Relaxed structures from a DFT study of Cu(dmap)2 adsorbed on Al-terminated θ-CuAl2(001) precovered with 5.5 CH3 per nm²

They can include metastable forms and reference structures, such as a clean host or a free molecule. Learned potentials proposed many of the starting structures, and made any amorphous part.

A slab (Al80C20Cu31H54N2O2), relaxed in rev-vdW-DF2 with the first 60 atoms held:
189
Lattice="13.5152 0 0 0 13.5152 0 0 0 27.5" pbc="T T F"
Al 2.275 0.068 6
Al 5.474 0.428 6
Al 13.447 2.275 6
Al 3.131 2.635 6
Al 7.681 2.771 6
Al 10.88 3.131 6
Al 5.338 4.978 6
Al 8.537 5.338 6
Al 13.087 5.474 6
Al 2.771 5.834 6
Al 10.744 7.681 6
Al 0.428 8.041 6
Al 4.978 8.177 6
Al 8.177 8.537 6
Al 2.635 10.384 6
Al 5.834 10.744 6
Al 10.384 10.88 6
Al 0.068 11.24 6
Al 8.041 13.087 6
Al 11.24 13.447 6
Cu 0 0 7.218
Cu 9.461 1.352 7.218
Cu 5.406 2.703 7.218
Cu 1.352 4.055 7.218
Cu 10.812 5.406 7.218
Cu 6.758 6.758 7.218
Cu 2.703 8.109 7.218
Cu 12.164 9.461 7.218
Cu 8.109 10.812 7.218
Cu 4.055 12.164 7.218
Al 3.987 0.924 8.435
Al 7.186 1.284 8.435
Al 11.736 1.419 8.435
Al 1.419 1.779 8.435
Al 9.393 3.627 8.435
Al 12.591 3.987 8.435
Al 3.627 4.122 8.435
Al 6.826 4.482 8.435
Al 1.284 6.33 8.435
Al 4.482 6.69 8.435
Al 9.033 6.826 8.435
Al 12.232 7.186 8.435
Al 6.69 9.033 8.435
Al 9.889 9.393 8.435
Al 0.924 9.529 8.435
Al 4.122 9.889 8.435
Al 12.096 11.736 8.435
Al 1.779 12.096 8.435
Al 6.33 12.232 8.435
Al 9.529 12.591 8.435
Cu 0 0 9.653
Cu 9.461 1.352 9.653
Cu 5.406 2.703 9.653
Cu 1.352 4.055 9.653
Cu 10.812 5.406 9.653
Cu 6.758 6.758 9.653
Cu 2.703 8.109 9.653
Cu 12.164 9.461 9.653
Cu 8.109 10.812 9.653
Cu 4.055 12.164 9.653
Al 13.137 5.552 10.705
Al 5.484 0.375 10.752
Al 7.657 2.794 10.834
Al 10.953 3.083 10.77
Al 5.288 4.995 10.786
Al 8.515 5.324 10.764
Al 10.724 7.704 10.826
Al 8.142 8.514 10.85
Al 2.632 10.334 10.834
Al 5.807 10.699 10.773
Al 10.399 10.986 10.848
Al 0.039 11.254 10.817
Al 8.037 13.066 10.783
Al 2.276 0.065 10.874
Al 13.504 2.253 10.857
Al 3.121 2.594 10.872
Al 2.715 5.875 10.889
Al 0.458 8.129 10.89
Al 4.909 8.121 10.883
Al 11.249 13.476 11.03
Cu 9.409 1.34 12.115
Cu 5.38 2.704 12.117
Cu 1.364 4.05 12.118
Cu 10.784 5.463 12.052
Cu 6.682 6.717 12.15
Cu 8.056 10.809 12.14
Cu 4.069 12.057 12.114
Cu 13.501 0.073 12.225
Cu 12.122 9.485 12.179
Cu 2.668 8.09 12.252
Al 7.005 1.029 12.909
Al 12.504 3.995 12.914
Al 12.5 7.019 12.92
Al 6.374 9.116 12.934
Al 1.732 11.813 12.916
Al 9.302 3.657 12.957
Al 3.691 4.367 12.959
Al 9.793 9.268 12.95
Al 4.04 0.819 13.086
Al 8.858 6.462 13.231
Al 9.014 12.721 13.383
Al 11.495 1.459 13.493
Al 6.478 4.495 13.461
Al 12.625 11.581 13.49
Al 6.158 11.918 13.54
Al 0.742 2.079 13.587
Al 1.512 6.154 13.57
Al 4.56 6.947 13.585
Al 0.77 9.193 13.584
Al 3.79 9.955 13.602
O 9.335 7.962 14.268
Cu 8.551 4.747 14.95
C 3.586 0.704 15.01
H 2.763 13.511 15.2
O 6.503 4.244 15.262
C 9.315 12.578 15.342
C 11.025 1.734 15.442
H 5.023 2.816 15.415
H 10.493 10.029 15.357
H 4.492 0.287 15.474
H 3.352 1.652 15.504
H 7.241 1.69 15.466
H 9.931 1.844 15.52
C 1.715 5.745 15.528
C 5.061 7.22 15.521
H 10.973 7.537 15.475
C 0.274 8.908 15.521
C 12.716 11.939 15.465
C 0.866 2.207 15.58
C 9.952 7.943 15.591
H 12.693 8.969 15.592
C 3.416 10.01 15.578
C 6.143 11.814 15.552
H 10.363 12.472 15.638
H 11.484 2.696 15.71
H 2.356 4.867 15.699
H 5.542 8.193 15.696
H 8.751 11.718 15.716
H 0.261 11.815 15.738
H 12.45 12.983 15.669
H 5.785 6.426 15.757
H 8.917 13.479 15.829
H 1.781 2.709 15.923
H 0.012 2.805 15.931
H 11.322 5.519 15.854
H 0.586 7.932 15.912
H 2.802 9.149 15.871
H 2.885 10.928 15.879
H 6.588 10.872 15.915
H 5.124 11.873 15.95
C 5.831 3.233 16.041
H 0.721 5.52 15.953
H 6.724 12.646 15.971
H 0.809 1.215 16.056
H 2.141 6.589 16.09
C 10.02 9.368 16.101
H 4.351 9.955 16.148
H 12.128 11.284 16.118
H 11.352 0.992 16.183
H 4.209 7.137 16.212
H 0.694 9.689 16.169
H 9.01 9.749 16.311
C 6.825 2.133 16.387
H 8.071 7.333 16.447
N 9.336 5.65 16.623
C 9.144 7.126 16.595
C 10.77 5.309 16.78
H 6.362 1.323 16.968
H 7.663 2.535 16.977
H 10.855 4.237 16.993
H 4.987 4.943 17.008
H 10.622 9.428 17.019
C 5.162 3.891 17.268
H 4.401 1.276 17.588
N 3.868 3.323 17.64
H 11.216 5.882 17.616
H 9.42 7.505 17.6
H 7.533 5.393 17.703
C 8.598 5.155 17.808
H 8.72 4.068 17.889
H 3.034 5.216 18.033
H 5.863 3.877 18.14
C 3.969 2.014 18.273
H 2.962 1.663 18.541
C 3.147 4.237 18.518
H 2.143 3.836 18.719
H 8.99 5.627 18.729
H 4.587 2.045 19.201
H 3.664 4.382 19.495

A slab (Al80C20Cu31H54N2O2), relaxed in rev-vdW-DF2 with the first 60 atoms held:
189
Lattice="13.5152 0 0 0 13.5152 0 0 0 27.5" pbc="T T F"
Al 2.275 0.068 6
Al 5.474 0.428 6
Al 13.447 2.275 6
Al 3.131 2.635 6
Al 7.681 2.771 6
Al 10.88 3.131 6
Al 5.338 4.978 6
Al 8.537 5.338 6
Al 13.087 5.474 6
Al 2.771 5.834 6
Al 10.744 7.681 6
Al 0.428 8.041 6
Al 4.978 8.177 6
Al 8.177 8.537 6
Al 2.635 10.384 6
Al 5.834 10.744 6
Al 10.384 10.88 6
Al 0.068 11.24 6
Al 8.041 13.087 6
Al 11.24 13.447 6
Cu 0 0 7.218
Cu 9.461 1.352 7.218
Cu 5.406 2.703 7.218
Cu 1.352 4.055 7.218
Cu 10.812 5.406 7.218
Cu 6.758 6.758 7.218
Cu 2.703 8.109 7.218
Cu 12.164 9.461 7.218
Cu 8.109 10.812 7.218
Cu 4.055 12.164 7.218
Al 3.987 0.924 8.435
Al 7.186 1.284 8.435
Al 11.736 1.419 8.435
Al 1.419 1.779 8.435
Al 9.393 3.627 8.435
Al 12.591 3.987 8.435
Al 3.627 4.122 8.435
Al 6.826 4.482 8.435
Al 1.284 6.33 8.435
Al 4.482 6.69 8.435
Al 9.033 6.826 8.435
Al 12.232 7.186 8.435
Al 6.69 9.033 8.435
Al 9.889 9.393 8.435
Al 0.924 9.529 8.435
Al 4.122 9.889 8.435
Al 12.096 11.736 8.435
Al 1.779 12.096 8.435
Al 6.33 12.232 8.435
Al 9.529 12.591 8.435
Cu 0 0 9.653
Cu 9.461 1.352 9.653
Cu 5.406 2.703 9.653
Cu 1.352 4.055 9.653
Cu 10.812 5.406 9.653
Cu 6.758 6.758 9.653
Cu 2.703 8.109 9.653
Cu 12.164 9.461 9.653
Cu 8.109 10.812 9.653
Cu 4.055 12.164 9.653
Al 10.965 3.075 10.732
Al 8.51 5.293 10.745
Al 13.148 5.553 10.713
Al 5.799 10.71 10.731
Al 2.283 0.098 10.841
Al 13.509 2.251 10.839
Al 7.662 2.755 10.82
Al 5.283 5.001 10.778
Al 10.745 7.694 10.826
Al 4.919 8.14 10.794
Al 8.184 8.488 10.835
Al 2.639 10.342 10.838
Al 10.395 10.961 10.827
Al 0.05 11.244 10.818
Al 5.51 0.41 10.889
Al 3.135 2.605 10.855
Al 2.711 5.888 10.887
Al 0.478 8.143 10.896
Al 7.986 13.079 10.889
Al 11.257 13.473 10.976
Cu 9.438 1.331 12.104
Cu 5.421 2.716 12.119
Cu 1.36 4.046 12.113
Cu 10.805 5.453 12.051
Cu 6.708 6.751 12.146
Cu 8.059 10.742 12.082
Cu 4.06 12.135 12.087
Cu 13.501 0.06 12.202
Cu 12.145 9.499 12.208
Cu 2.705 8.111 12.302
Al 9.336 3.674 12.923
Al 12.474 3.899 12.876
Al 3.674 4.366 12.948
Al 12.512 7.033 12.884
Al 6.31 9.103 12.874
Al 1.739 11.852 12.879
Al 9.816 9.224 12.969
Al 3.962 0.904 13.06
Al 9.498 12.532 13.079
Al 8.898 6.495 13.206
Al 6.173 11.808 13.338
Al 7.309 1.654 13.359
Al 6.466 4.583 13.39
Al 11.535 1.381 13.495
Al 0.772 2.047 13.547
Al 4.604 6.91 13.512
Al 1.491 6.143 13.561
Al 0.796 9.205 13.581
Al 3.782 10.069 13.587
Al 12.705 11.591 13.557
O 9.409 7.926 14.364
Cu 8.509 4.737 14.91
C 3.815 0.952 15.035
C 9.588 12.039 15.008
H 9.024 11.104 15.117
O 6.369 4.441 15.185
H 11.207 7.261 15.178
H 11.439 5.231 15.32
C 6.378 11.926 15.328
H 2.935 0.444 15.45
H 4.71 0.425 15.395
C 7.442 1.568 15.356
H 3.844 1.981 15.416
H 11.053 9.738 15.378
H 10.585 11.911 15.432
C 11.056 1.439 15.451
C 0.955 2.112 15.539
H 10.222 2.159 15.508
H 0.392 4.894 15.46
C 1.287 5.537 15.477
C 10.271 7.736 15.536
C 0.469 8.819 15.544
C 3.314 10.673 15.483
H 3.268 11.772 15.45
C 12.907 11.999 15.525
H 6.992 8.233 15.589
H 5.568 9.303 15.624
H 9.071 12.799 15.605
H 8.229 0.883 15.685
H 7.711 2.573 15.712
H 4.404 4.746 15.718
H 13.169 8.091 15.656
H 6.888 11.01 15.664
H 6.985 12.768 15.662
H 12.596 13.033 15.72
H 6.496 1.3 15.842
H 2.111 4.907 15.847
H 3.296 8.266 15.789
H 2.333 10.32 15.824
H 0.468 11.93 15.753
H 5.405 11.986 15.829
H 10.71 0.506 15.905
H 1.9 2.563 15.863
H 0.143 2.739 15.932
N 5.145 7.248 15.891
H 0.867 1.113 15.991
H 1.345 8.395 16.047
H 11.892 1.818 16.056
C 6.022 8.418 16.075
C 10.6 9.087 16.137
H 0.189 9.734 16.082
C 5.412 4.748 16.187
H 1.098 6.345 16.195
H 12.374 11.344 16.23
C 11.067 4.953 16.314
H 4.044 10.412 16.264
H 11.108 3.862 16.403
C 3.805 7.545 16.434
N 9.662 5.401 16.486
H 3.219 6.622 16.471
H 9.696 9.574 16.532
C 9.631 6.882 16.632
C 5.719 6.144 16.699
H 6.814 6.242 16.676
H 8.589 7.202 16.774
H 5.23 2.718 16.927
H 11.332 8.975 16.95
H 11.711 5.407 17.092
H 6.181 8.613 17.156
C 5.427 3.723 17.315
H 3.885 7.967 17.455
H 10.177 7.123 17.567
H 9.124 3.715 17.651
C 9.155 4.809 17.748
H 5.392 6.281 17.749
H 6.401 3.703 17.827
H 8.147 5.181 17.962
H 4.65 3.968 18.055
H 9.819 5.077 18.592

A slab (Al80C20Cu31H54N2O2), relaxed in rev-vdW-DF2 with the first 60 atoms held:
189
Lattice="13.5152 0 0 0 13.5152 0 0 0 27.5" pbc="T T F"
Al 2.275 0.068 6
Al 5.474 0.428 6
Al 13.447 2.275 6
Al 3.131 2.635 6
Al 7.681 2.771 6
Al 10.88 3.131 6
Al 5.338 4.978 6
Al 8.537 5.338 6
Al 13.087 5.474 6
Al 2.771 5.834 6
Al 10.744 7.681 6
Al 0.428 8.041 6
Al 4.978 8.177 6
Al 8.177 8.537 6
Al 2.635 10.384 6
Al 5.834 10.744 6
Al 10.384 10.88 6
Al 0.068 11.24 6
Al 8.041 13.087 6
Al 11.24 13.447 6
Cu 0 0 7.218
Cu 9.461 1.352 7.218
Cu 5.406 2.703 7.218
Cu 1.352 4.055 7.218
Cu 10.812 5.406 7.218
Cu 6.758 6.758 7.218
Cu 2.703 8.109 7.218
Cu 12.164 9.461 7.218
Cu 8.109 10.812 7.218
Cu 4.055 12.164 7.218
Al 3.987 0.924 8.435
Al 7.186 1.284 8.435
Al 11.736 1.419 8.435
Al 1.419 1.779 8.435
Al 9.393 3.627 8.435
Al 12.591 3.987 8.435
Al 3.627 4.122 8.435
Al 6.826 4.482 8.435
Al 1.284 6.33 8.435
Al 4.482 6.69 8.435
Al 9.033 6.826 8.435
Al 12.232 7.186 8.435
Al 6.69 9.033 8.435
Al 9.889 9.393 8.435
Al 0.924 9.529 8.435
Al 4.122 9.889 8.435
Al 12.096 11.736 8.435
Al 1.779 12.096 8.435
Al 6.33 12.232 8.435
Al 9.529 12.591 8.435
Cu 0 0 9.653
Cu 9.461 1.352 9.653
Cu 5.406 2.703 9.653
Cu 1.352 4.055 9.653
Cu 10.812 5.406 9.653
Cu 6.758 6.758 9.653
Cu 2.703 8.109 9.653
Cu 12.164 9.461 9.653
Cu 8.109 10.812 9.653
Cu 4.055 12.164 9.653
Al 5.284 5.013 10.681
Al 0.199 11.185 10.728
Al 5.423 0.415 10.838
Al 13.454 2.284 10.755
Al 10.88 3.115 10.787
Al 8.509 5.289 10.821
Al 13.087 5.573 10.821
Al 2.745 5.889 10.826
Al 4.953 8.157 10.825
Al 8.233 8.494 10.826
Al 5.849 10.742 10.8
Al 10.402 10.87 10.794
Al 7.952 13.107 10.795
Al 11.255 13.475 10.828
Al 2.319 0.092 10.9
Al 3.121 2.622 10.888
Al 7.656 2.686 10.941
Al 10.73 7.666 10.88
Al 2.746 10.328 10.913
Al 0.474 8.091 11
Cu 1.38 4.187 12.088
Cu 10.745 5.371 12.104
Cu 6.769 6.744 12.087
Cu 12.165 9.436 12.121
Cu 8.167 10.746 12.087
Cu 4.151 12.101 12.142
Cu 0.06 0.082 12.169
Cu 9.488 1.381 12.207
Cu 5.398 2.537 12.202
Cu 2.723 8.122 12.255
Al 12.582 3.757 12.881
Al 3.868 4.383 12.879
Al 6.465 9.1 12.866
Al 12.148 11.773 12.925
Al 1.738 11.905 12.932
Al 9.583 12.591 12.944
Al 6.737 4.42 13.015
Al 12.262 7.128 13.063
Al 1.27 1.975 13.208
Al 4.754 0.525 13.546
Al 11.729 1.203 13.488
Al 9.818 3.504 13.457
Al 8.761 6.135 13.515
Al 4.69 6.995 13.519
Al 0.816 9.446 13.515
Al 10.129 9.954 13.472
Al 6.449 11.898 13.506
Al 7.409 1.212 13.635
Al 1.949 6.147 13.578
Al 3.856 10.015 13.567
H 3.01 2.837 14.889
C 1.983 2.457 15.016
Cu 7.856 3.868 15.014
C 12.36 6.62 14.984
H 12.588 5.546 15.069
O 10.069 3.731 15.222
H 11.333 6.752 15.35
H 2.966 13.361 15.29
C 4.011 0.185 15.382
O 7.827 1.583 15.369
H 1.374 3.308 15.357
C 8.79 6.807 15.386
C 6.783 11.221 15.383
C 5.147 7.181 15.463
C 0.376 9.545 15.477
C 10.028 9.773 15.459
H 6.62 10.139 15.502
H 0.172 0.219 15.627
C 1.895 5.975 15.578
H 5.936 6.433 15.622
H 13.041 7.183 15.627
H 7.872 7.368 15.611
H 9.64 7.445 15.628
H 12.806 9.453 15.623
C 3.583 10.103 15.555
H 7.855 11.389 15.566
H 11.79 12.239 15.616
N 11.664 0.837 15.71
H 5.157 2.909 15.75
H 12.046 3.428 15.681
H 5.565 8.161 15.731
H 10.128 12.895 15.662
H 2.006 1.69 15.795
H 9.037 9.452 15.799
H 0.687 10.542 15.83
H 2.955 10.957 15.844
H 4.577 12.86 15.807
H 1.004 5.442 15.934
H 2.777 5.4 15.895
H 10.78 9.075 15.855
H 3.097 9.184 15.911
H 10.227 10.752 15.912
H 4.032 1.02 16.093
H 13.434 1.919 16.112
H 4.944 4.639 16.091
H 8.845 5.935 16.056
H 1.929 6.955 16.078
H 4.311 6.973 16.145
H 0.875 8.804 16.117
H 4.543 10.197 16.078
C 11.146 13.012 16.055
C 13.053 0.901 16.21
C 11.046 3.295 16.151
H 6.208 11.732 16.168
H 9.783 1.586 16.252
H 6.113 1.044 16.408
C 10.832 1.814 16.476
C 5.307 3.692 16.502
C 7.16 1.323 16.608
N 6.745 3.811 16.824
H 8.029 12.85 16.792
H 11.06 5.217 17.144
H 11.132 12.889 17.154
H 13.079 0.605 17.276
H 6.592 5.865 17.342
C 7.806 0.197 17.422
H 4.723 3.444 17.412
C 10.997 4.154 17.41
C 7.21 2.573 17.48
H 11.023 1.618 17.55
H 8.252 2.743 17.79
C 6.939 4.923 17.779
H 8.734 0.529 17.908
H 10.061 3.985 17.966
H 8.004 5.017 18.028
H 11.838 3.908 18.076
H 7.113 13.377 18.209
H 6.612 2.394 18.399
H 6.369 4.728 18.708

A slab (Al80C20Cu31H54N2O2), relaxed in rev-vdW-DF2 with the first 60 atoms held:
189
Lattice="13.5152 0 0 0 13.5152 0 0 0 27.5" pbc="T T F"
Al 2.275 0.068 6
Al 5.474 0.428 6
Al 13.447 2.275 6
Al 3.131 2.635 6
Al 7.681 2.771 6
Al 10.88 3.131 6
Al 5.338 4.978 6
Al 8.537 5.338 6
Al 13.087 5.474 6
Al 2.771 5.834 6
Al 10.744 7.681 6
Al 0.428 8.041 6
Al 4.978 8.177 6
Al 8.177 8.537 6
Al 2.635 10.384 6
Al 5.834 10.744 6
Al 10.384 10.88 6
Al 0.068 11.24 6
Al 8.041 13.087 6
Al 11.24 13.447 6
Cu 0 0 7.218
Cu 9.461 1.352 7.218
Cu 5.406 2.703 7.218
Cu 1.352 4.055 7.218
Cu 10.812 5.406 7.218
Cu 6.758 6.758 7.218
Cu 2.703 8.109 7.218
Cu 12.164 9.461 7.218
Cu 8.109 10.812 7.218
Cu 4.055 12.164 7.218
Al 3.987 0.924 8.435
Al 7.186 1.284 8.435
Al 11.736 1.419 8.435
Al 1.419 1.779 8.435
Al 9.393 3.627 8.435
Al 12.591 3.987 8.435
Al 3.627 4.122 8.435
Al 6.826 4.482 8.435
Al 1.284 6.33 8.435
Al 4.482 6.69 8.435
Al 9.033 6.826 8.435
Al 12.232 7.186 8.435
Al 6.69 9.033 8.435
Al 9.889 9.393 8.435
Al 0.924 9.529 8.435
Al 4.122 9.889 8.435
Al 12.096 11.736 8.435
Al 1.779 12.096 8.435
Al 6.33 12.232 8.435
Al 9.529 12.591 8.435
Cu 0 0 9.653
Cu 9.461 1.352 9.653
Cu 5.406 2.703 9.653
Cu 1.352 4.055 9.653
Cu 10.812 5.406 9.653
Cu 6.758 6.758 9.653
Cu 2.703 8.109 9.653
Cu 12.164 9.461 9.653
Cu 8.109 10.812 9.653
Cu 4.055 12.164 9.653
Al 10.951 3.091 10.734
Al 13.128 5.54 10.712
Al 10.422 10.955 10.709
Al 7.662 2.772 10.825
Al 5.29 4.99 10.799
Al 8.509 5.3 10.76
Al 10.739 7.694 10.843
Al 8.187 8.5 10.832
Al 2.608 10.358 10.827
Al 5.805 10.699 10.756
Al 2.27 0.066 10.885
Al 5.484 0.401 10.902
Al 13.504 2.256 10.85
Al 3.124 2.607 10.87
Al 2.713 5.876 10.89
Al 0.458 8.126 10.886
Al 4.905 8.125 10.862
Al 0.012 11.251 10.851
Al 8.008 13.085 10.902
Al 11.283 13.502 10.873
Cu 9.473 1.331 12.074
Cu 1.332 4.055 12.133
Cu 10.775 5.447 12.064
Cu 6.695 6.706 12.134
Cu 8.071 10.796 12.112
Cu 4.043 12.091 12.124
Cu 13.484 0.056 12.224
Cu 5.396 2.723 12.161
Cu 2.656 8.117 12.241
Cu 12.151 9.474 12.176
Al 12.425 3.886 12.906
Al 12.51 7.01 12.9
Al 6.394 9.051 12.88
Al 1.632 11.806 12.925
Al 9.812 12.412 12.949
Al 9.276 3.633 12.954
Al 3.672 4.372 12.969
Al 9.848 9.354 12.986
Al 3.924 0.897 13.084
Al 7.192 1.301 13.108
Al 8.887 6.553 13.205
Al 4.517 6.959 13.522
Al 6.11 11.642 13.477
Al 11.474 1.274 13.552
Al 0.709 2.048 13.58
Al 6.421 4.567 13.571
Al 1.524 6.174 13.573
Al 0.738 9.199 13.611
Al 3.705 10.005 13.591
Al 12.365 11.652 13.597
O 9.373 8.025 14.295
Cu 8.563 4.79 14.914
C 3.539 0.587 15.01
C 7.525 0.984 15.04
H 2.636 13.483 15.135
H 8.369 0.292 15.161
H 11.466 5.77 15.287
H 7.842 1.966 15.43
O 6.463 4.594 15.389
C 5.08 7.481 15.378
C 6.559 11.547 15.437
H 4.389 13.508 15.383
C 11.031 1.305 15.518
C 1.699 5.82 15.544
H 6.08 7.04 15.503
H 11.064 7.862 15.495
H 5.164 8.562 15.545
C 0.249 8.851 15.541
H 10.171 10.221 15.491
H 6.684 0.629 15.641
H 3.435 1.478 15.635
H 10.297 2.12 15.646
C 0.931 2.27 15.557
C 9.985 8.059 15.624
C 3.388 10.26 15.57
H 7.609 11.833 15.591
C 12.766 11.915 15.555
H 2.312 4.927 15.731
H 12.768 9.289 15.699
H 6.451 10.491 15.732
H 12.851 12.998 15.718
H 1.877 2.772 15.799
H 0.196 7.781 15.776
H 2.633 11.04 15.756
H 10.566 0.379 15.885
H 5.373 2.241 15.922
H 0.116 2.921 15.911
H 0.195 11.453 15.872
H 4.48 4.578 15.953
H 0.7 5.623 15.97
H 3.037 9.326 16.03
H 0.888 1.32 16.109
H 11.905 1.522 16.149
H 2.15 6.658 16.096
H 4.308 10.564 16.087
H 5.932 12.151 16.109
H 4.413 7.068 16.151
C 9.793 9.459 16.193
H 11.966 11.543 16.216
H 11.313 4.289 16.258
C 11.127 5.371 16.253
H 0.937 9.322 16.257
C 5.464 4.338 16.404
N 9.677 5.607 16.435
H 8.727 9.664 16.377
C 9.38 7.059 16.61
H 8.285 7.183 16.63
C 5.516 2.876 16.8
H 11.704 5.843 17.072
H 10.354 9.576 17.132
H 6.494 2.638 17.245
H 6.287 6.1 17.341
H 4.738 2.634 17.54
H 9.408 3.818 17.538
C 5.641 5.261 17.631
H 9.769 7.357 17.606
C 9.252 4.898 17.668
H 3.168 4.133 17.909
H 8.193 5.089 17.863
N 4.396 5.836 18.126
H 6.162 4.698 18.446
H 9.848 5.245 18.534
H 5.275 7.681 18.596
C 3.477 4.853 18.678
H 2.571 5.366 19.03
C 4.665 6.902 19.077
H 3.717 7.357 19.399
H 3.916 4.288 19.534
H 5.202 6.544 19.987

A slab (Al80C10Cu30H30), relaxed in rev-vdW-DF2 with the first 60 atoms held:
150
Lattice="13.5152 0 0 0 13.5152 0 0 0 27.5" pbc="T T F"
Al 2.275 0.068 6
Al 5.474 0.428 6
Al 13.447 2.275 6
Al 3.131 2.635 6
Al 7.681 2.771 6
Al 10.88 3.131 6
Al 5.338 4.978 6
Al 8.537 5.338 6
Al 13.087 5.474 6
Al 2.771 5.834 6
Al 10.744 7.681 6
Al 0.428 8.041 6
Al 4.978 8.177 6
Al 8.177 8.537 6
Al 2.635 10.384 6
Al 5.834 10.744 6
Al 10.384 10.88 6
Al 0.068 11.24 6
Al 8.041 13.087 6
Al 11.24 13.447 6
Cu 0 0 7.218
Cu 9.461 1.352 7.218
Cu 5.406 2.703 7.218
Cu 1.352 4.055 7.218
Cu 10.812 5.406 7.218
Cu 6.758 6.758 7.218
Cu 2.703 8.109 7.218
Cu 12.164 9.461 7.218
Cu 8.109 10.812 7.218
Cu 4.055 12.164 7.218
Al 3.987 0.924 8.435
Al 7.186 1.284 8.435
Al 11.736 1.419 8.435
Al 1.419 1.779 8.435
Al 9.393 3.627 8.435
Al 12.591 3.987 8.435
Al 3.627 4.122 8.435
Al 6.826 4.482 8.435
Al 1.284 6.33 8.435
Al 4.482 6.69 8.435
Al 9.033 6.826 8.435
Al 12.232 7.186 8.435
Al 6.69 9.033 8.435
Al 9.889 9.393 8.435
Al 0.924 9.529 8.435
Al 4.122 9.889 8.435
Al 12.096 11.736 8.435
Al 1.779 12.096 8.435
Al 6.33 12.232 8.435
Al 9.529 12.591 8.435
Cu 0 0 9.653
Cu 9.461 1.352 9.653
Cu 5.406 2.703 9.653
Cu 1.352 4.055 9.653
Cu 10.812 5.406 9.653
Cu 6.758 6.758 9.653
Cu 2.703 8.109 9.653
Cu 12.164 9.461 9.653
Cu 8.109 10.812 9.653
Cu 4.055 12.164 9.653
Al 5.269 5.008 10.739
Al 13.139 5.538 10.72
Al 5.458 0.395 10.804
Al 13.506 2.243 10.845
Al 7.676 2.777 10.8
Al 10.947 3.083 10.823
Al 8.515 5.325 10.793
Al 10.758 7.69 10.839
Al 8.176 8.534 10.811
Al 5.805 10.72 10.807
Al 0.068 11.244 10.826
Al 8.012 13.073 10.771
Al 2.285 0.072 10.9
Al 3.131 2.581 10.872
Al 2.716 5.871 10.902
Al 0.467 8.111 10.903
Al 4.916 8.146 10.882
Al 2.663 10.335 10.868
Al 10.392 10.946 10.9
Al 11.249 13.458 11.005
Cu 9.461 1.356 12.113
Cu 5.399 2.653 12.106
Cu 1.407 4.028 12.106
Cu 10.781 5.406 12.102
Cu 6.712 6.771 12.097
Cu 8.062 10.802 12.104
Cu 13.499 0.028 12.197
Cu 12.169 9.479 12.173
Cu 4.089 12.108 12.172
Cu 2.691 8.066 12.253
Al 7.155 1.062 12.946
Al 3.767 4.325 12.947
Al 9.247 3.67 13.034
Al 12.585 4.007 12.96
Al 12.481 7.014 12.96
Al 6.444 9.101 12.956
Al 1.763 11.827 12.957
Al 6.758 4.512 13.075
Al 8.985 6.802 13.111
Al 9.838 9.271 13.052
Al 9.244 12.638 13.251
Al 4.454 0.718 13.4
Al 11.566 1.453 13.472
Al 0.83 2.006 13.499
Al 12.661 11.549 13.529
Al 6.271 11.925 13.545
Al 1.544 6.116 13.572
Al 4.625 6.897 13.567
Al 0.806 9.169 13.592
Al 3.84 9.921 13.594
C 9.53 12.309 15.19
C 4.216 1.009 15.348
C 11.076 1.692 15.41
H 9.278 11.265 15.436
C 1.081 1.933 15.469
C 1.756 5.661 15.516
C 5.04 6.932 15.53
C 0.301 8.815 15.51
C 6.274 11.758 15.542
C 12.772 11.841 15.505
H 10.023 1.436 15.594
H 3.988 2.061 15.568
H 11.205 2.766 15.632
H 12.717 8.82 15.585
C 3.507 9.976 15.571
H 10.532 12.527 15.56
H 2.367 4.756 15.652
H 5.962 7.499 15.734
H 8.833 12.96 15.738
H 3.448 0.374 15.809
H 5.183 0.772 15.817
H 1.166 0.898 15.832
H 1.953 2.499 15.815
H 0.307 11.685 15.796
H 12.517 12.877 15.759
H 0.188 2.384 15.926
H 0.759 5.457 15.943
H 5.2 5.894 15.866
H 0.658 7.849 15.885
H 2.808 9.185 15.871
H 6.725 10.816 15.889
H 3.093 10.941 15.903
H 5.257 11.823 15.947
H 6.854 12.588 15.97
H 11.696 1.14 16.131
H 2.221 6.464 16.105
H 4.236 7.361 16.141
H 4.453 9.806 16.103
H 12.149 11.161 16.101
H 0.686 9.598 16.176
